Relaxed structures: Fm-3m PaN(100) on Fm-3m ScAs(100)

5 cells of PaN(100) on 4 of ScAs(100), with [031] along [011]; the film is strained by −0.9% and −0.9% in the plane and +0.9% along its normal. The learned potential PET-MAD placed the film on the substrate, for up to three pairs of terminations. DFT then relaxed up to 6 Å on each side of the interface, with the rest of the substrate held and the rest of the film rigid, and the same atoms of each slab alone.

The interface (20 As, 25 N, 25 Pa and 20 Sc atoms), relaxed in r2SCAN+rVV10:
90
Lattice="7.7361 0 0 0 7.7361 0 0 0 38.4" pbc="T T F"
As 1.936 1.936 7.248
As 5.804 1.936 7.248
As 1.936 5.804 7.248
As 5.804 5.804 7.248
Sc 3.866 0.005 7.428
Sc 7.734 0.005 7.428
Sc 3.866 3.873 7.428
Sc 7.734 3.873 7.428
Sc 1.934 1.936 10.046
Sc 5.802 1.936 10.046
Sc 1.934 5.804 10.046
Sc 5.802 5.804 10.046
As 3.867 0.001 10.067
As 7.735 0.001 10.067
As 3.867 3.869 10.067
As 7.735 3.869 10.067
Sc 0 0 12.785
Sc 3.868 0 12.785
As 1.934 1.934 12.785
As 5.802 1.934 12.785
Sc 0 3.868 12.785
Sc 3.868 3.868 12.785
As 1.934 5.802 12.785
As 5.802 5.802 12.785
As 0.005 0.006 15.509
As 3.861 0.005 15.509
Sc 1.934 1.935 15.504
Sc 5.801 1.935 15.495
As 0.005 3.862 15.514
As 3.862 3.862 15.514
Sc 1.933 5.801 15.495
Sc 5.801 5.801 15.473
Sc 7.674 0.029 18.099
Sc 3.931 3.837 18.11
Sc 0.027 3.932 18.109
Sc 3.835 7.674 18.1
As 5.8 5.804 18.259
As 5.801 1.931 18.441
As 1.932 5.802 18.441
As 1.933 1.933 18.571
N 6.648 0.285 21.233
Pa 4.273 1.268 21.192
Pa 7.287 2.588 21.191
N 4.912 3.574 21.218
Pa 2.579 4.292 21.19
N 0.275 4.923 21.219
Pa 5.787 5.797 21.188
N 3.564 6.659 21.232
Pa 1.257 7.304 21.192
N 1.917 1.924 21.479
Pa 6.564 0.376 23.697
N 4.228 1.142 23.654
Pa 1.915 1.929 23.746
N 7.341 2.712 23.657
Pa 5.003 3.481 23.695
N 2.701 4.24 23.655
Pa 0.363 5.016 23.695
N 5.784 5.796 23.663
Pa 3.467 6.577 23.698
N 1.131 7.353 23.657
N 6.557 0.382 26.156
Pa 4.236 1.155 26.156
N 1.915 1.929 26.156
Pa 7.33 2.702 26.156
N 5.01 3.476 26.156
Pa 2.689 4.25 26.156
N 0.368 5.023 26.156
Pa 5.783 5.797 26.156
N 3.462 6.571 26.156
Pa 1.141 7.344 26.156
Pa 6.557 0.378 28.622
Pa 1.916 1.925 28.622
Pa 5.01 3.472 28.622
Pa 0.368 5.019 28.622
Pa 3.463 6.567 28.622
N 4.23 1.159 28.716
N 7.324 2.706 28.716
N 2.683 4.253 28.716
N 5.777 5.8 28.716
N 1.136 7.348 28.716
Pa 4.234 1.155 31.026
Pa 7.328 2.702 31.026
Pa 2.686 4.25 31.026
Pa 5.781 5.797 31.026
Pa 1.139 7.344 31.026
N 6.535 0.387 31.097
N 1.894 1.934 31.097
N 4.988 3.482 31.097
N 0.347 5.029 31.097
N 3.441 6.576 31.097

The strained slab of Fm-3m PaN(100) alone (25 N and 25 Pa atoms), relaxed in r2SCAN+rVV10:
50
Lattice="7.7361 0 0 0 7.7361 0 0 0 23.04" pbc="T T F"
N 6.555 0.375 6.536
N 1.913 1.922 6.535
N 5.008 3.469 6.535
N 0.366 5.016 6.535
N 3.46 6.564 6.535
Pa 4.234 1.148 6.637
Pa 7.328 2.695 6.637
Pa 2.687 4.242 6.637
Pa 5.781 5.789 6.637
Pa 1.14 7.337 6.637
N 4.235 1.147 9.035
N 7.33 2.694 9.035
N 2.688 4.242 9.035
N 5.782 5.789 9.035
N 1.141 7.336 9.035
Pa 6.556 0.374 9.069
Pa 1.914 1.921 9.069
Pa 5.008 3.468 9.069
Pa 0.367 5.015 9.069
Pa 3.461 6.563 9.069
N 6.556 0.373 11.518
Pa 4.235 1.147 11.518
N 1.914 1.921 11.518
Pa 7.33 2.694 11.518
N 5.009 3.468 11.518
Pa 2.688 4.241 11.518
N 0.367 5.015 11.518
Pa 5.782 5.788 11.518
N 3.462 6.562 11.518
Pa 1.141 7.336 11.518
Pa 6.557 0.369 13.984
Pa 1.915 1.917 13.984
Pa 5.009 3.464 13.984
Pa 0.368 5.011 13.984
Pa 3.462 6.558 13.984
N 4.229 1.151 14.078
N 7.324 2.698 14.078
N 2.682 4.245 14.078
N 5.777 5.792 14.078
N 1.135 7.339 14.078
Pa 4.233 1.147 16.387
Pa 7.327 2.694 16.387
Pa 2.686 4.241 16.387
Pa 5.78 5.788 16.387
Pa 1.138 7.336 16.387
N 6.535 0.379 16.459
N 1.893 1.926 16.459
N 4.988 3.473 16.459
N 0.346 5.02 16.459
N 3.44 6.568 16.459
